Relaxed structures: Si0.9375Ge0.0625/Si0.65625Ge0.34375 on Si0.96875Sn0.03125(001)

Each layer is strained to the substrate's lattice, and an alloy is one quasirandom cell.

Bulk Si0.9375Ge0.0625, strained in its (001) plane (Si0.9375Ge0.0625), relaxed in r2SCAN+rVV10:
{"group": "C2", "cell": {"a": 10.932, "b": 10.932, "c": 10.852, "beta": 90.0}, "sites": [["Ge", "4c", 0.1254, 0.875, 0.3746], ["Si", "2a", 0, 0.2505, 0], ["Si", "2a", 0, 0.75, 0], ["Si", "2b", 0, 0.2501, 0.5], ["Si", "2b", 0, 0.7469, 0.5], ["Si", "4c", 0.0002, 0.4997, 0.7504], ["Si", "4c", 0.0016, 0.0015, 0.7518], ["Si", "4c", 0.1245, 0.375, 0.8754], ["Si", "4c", 0.1245, 0.375, 0.3746], ["Si", "4c", 0.125, 0.1255, 0.1246], ["Si", "4c", 0.125, 0.6245, 0.6254], ["Si", "4c", 0.125, 0.6245, 0.1245], ["Si", "4c", 0.125, 0.1255, 0.6255], ["Si", "4c", 0.1255, 0.875, 0.8754], ["Si", "4c", 0.2482, 0.2487, 0.7523], ["Si", "4c", 0.2484, 0.5015, 0.4981], ["Si", "4c", 0.2498, 0.4998, 0.9995], ["Si", "4c", 0.25, 0.2501, 0.2501]]}

Bulk Si0.65625Ge0.34375, strained in its (001) plane (11 Ge and 21 Si atoms), relaxed in r2SCAN+rVV10:
32
Lattice="7.7301 0 0 0 7.7301 0 0 0 11.0541" pbc="T T T"
Si 0.033 0.007 0.658
Ge 3.883 3.888 0.676
Ge 7.712 3.859 0.66
Si 3.834 7.71 0.675
Ge 5.795 7.722 2.022
Si 1.937 0.021 2.052
Ge 1.932 3.845 2.103
Si 5.799 3.873 2.074
Si 1.961 1.897 3.459
Ge 5.767 1.946 3.457
Ge 1.933 5.838 3.488
Ge 5.797 5.784 3.487
Ge 0.029 1.902 4.844
Si 3.836 1.927 4.865
Si 0 5.826 4.872
Si 3.865 5.801 4.893
Si 3.861 0.006 6.233
Ge 0.01 3.887 6.249
Si 3.853 3.857 6.234
Si 0.002 7.709 6.249
Si 5.797 0.019 7.574
Si 5.773 3.844 7.605
Si 1.956 3.871 7.631
Si 1.933 7.723 7.6
Si 5.819 1.917 8.95
Si 1.912 1.926 8.95
Si 1.939 5.804 8.978
Ge 5.791 5.812 8.978
Si 0.001 1.908 10.321
Ge 3.865 1.902 10.326
Si 0.028 5.822 10.349
Si 3.837 5.827 10.354

A superlattice of the two layers (21 Ge and 75 Si atoms), relaxed in r2SCAN:
96
Lattice="7.7301 0 0 0 7.7301 0 0 0 32.8584" pbc="T T T"
Si 3.867 0.003 0.693
Si 0.006 3.881 0.703
Si 3.858 3.861 0.678
Si 7.726 7.71 0.72
Si 1.937 3.867 2.043
Si 5.792 3.862 2.037
Si 5.79 0.001 2.056
Si 1.938 7.725 2.053
Si 1.934 1.937 3.391
Si 5.796 1.936 3.399
Si 1.937 5.791 3.398
Si 5.792 5.793 3.397
Si 0.004 1.937 4.738
Si 3.86 1.936 4.748
Si 0.002 5.792 4.743
Si 3.862 5.792 4.752
Si 0.023 0.004 6.076
Si 3.841 0 6.087
Si 0 3.86 6.099
Si 3.864 3.863 6.109
Si 1.928 0.003 7.453
Ge 5.802 0.003 7.454
Si 1.928 3.861 7.454
Si 5.802 3.86 7.455
Si 1.932 1.934 8.814
Si 5.798 1.956 8.835
Si 1.909 5.796 8.793
Si 5.822 5.773 8.814
Si 0.003 1.938 10.174
Si 3.861 1.939 10.176
Si 0.004 5.791 10.173
Ge 3.861 5.792 10.175
Si 0.001 0.001 11.516
Si 3.864 0.024 11.539
Si 0.003 3.864 11.532
Si 3.862 3.841 11.556
Si 1.927 0.006 12.876
Si 5.803 0.004 12.871
Si 1.927 3.86 12.89
Si 5.803 3.862 12.894
Si 1.928 1.929 14.236
Si 5.803 1.92 14.235
Si 1.929 5.802 14.223
Si 5.801 5.812 14.231
Si 0.001 1.908 15.587
Si 3.865 1.911 15.574
Si 0.006 5.824 15.583
Si 3.86 5.823 15.568
Ge 3.887 3.871 16.948
Si 3.837 7.728 16.937
Si 0.03 0.002 16.96
Ge 7.709 3.865 16.961
Si 1.946 0.019 18.332
Ge 5.787 7.725 18.309
Ge 1.939 3.849 18.39
Si 5.792 3.872 18.367
Si 1.965 1.895 19.741
Ge 5.765 1.945 19.747
Ge 1.939 5.84 19.775
Ge 5.792 5.787 19.773
Ge 0.031 1.902 21.127
Si 3.836 1.928 21.153
Si 0 5.826 21.153
Si 3.865 5.801 21.182
Si 3.861 0.007 22.517
Ge 0.011 3.887 22.53
Si 3.853 3.858 22.519
Si 0.003 7.708 22.53
Si 5.797 0.021 23.854
Si 5.774 3.844 23.885
Si 1.956 3.871 23.911
Si 1.932 7.723 23.88
Si 1.912 1.926 25.227
Si 5.819 1.918 25.227
Si 1.939 5.805 25.254
Ge 5.791 5.812 25.255
Si 0.002 1.908 26.594
Ge 3.864 1.902 26.602
Si 0.029 5.822 26.623
Si 3.836 5.828 26.63
Si 0.034 0.008 27.984
Ge 3.883 3.888 28.005
Ge 7.714 3.858 27.985
Si 3.833 7.71 28.008
Ge 5.799 7.721 29.349
Si 1.932 0.022 29.383
Ge 1.931 3.845 29.431
Si 5.801 3.875 29.397
Si 1.957 1.899 30.791
Ge 5.771 1.949 30.778
Ge 1.927 5.836 30.818
Ge 5.803 5.783 30.814
Ge 0.023 1.923 32.186
Si 3.843 1.924 32.185
Si -0.001 5.804 32.217
Si 3.866 5.804 32.205
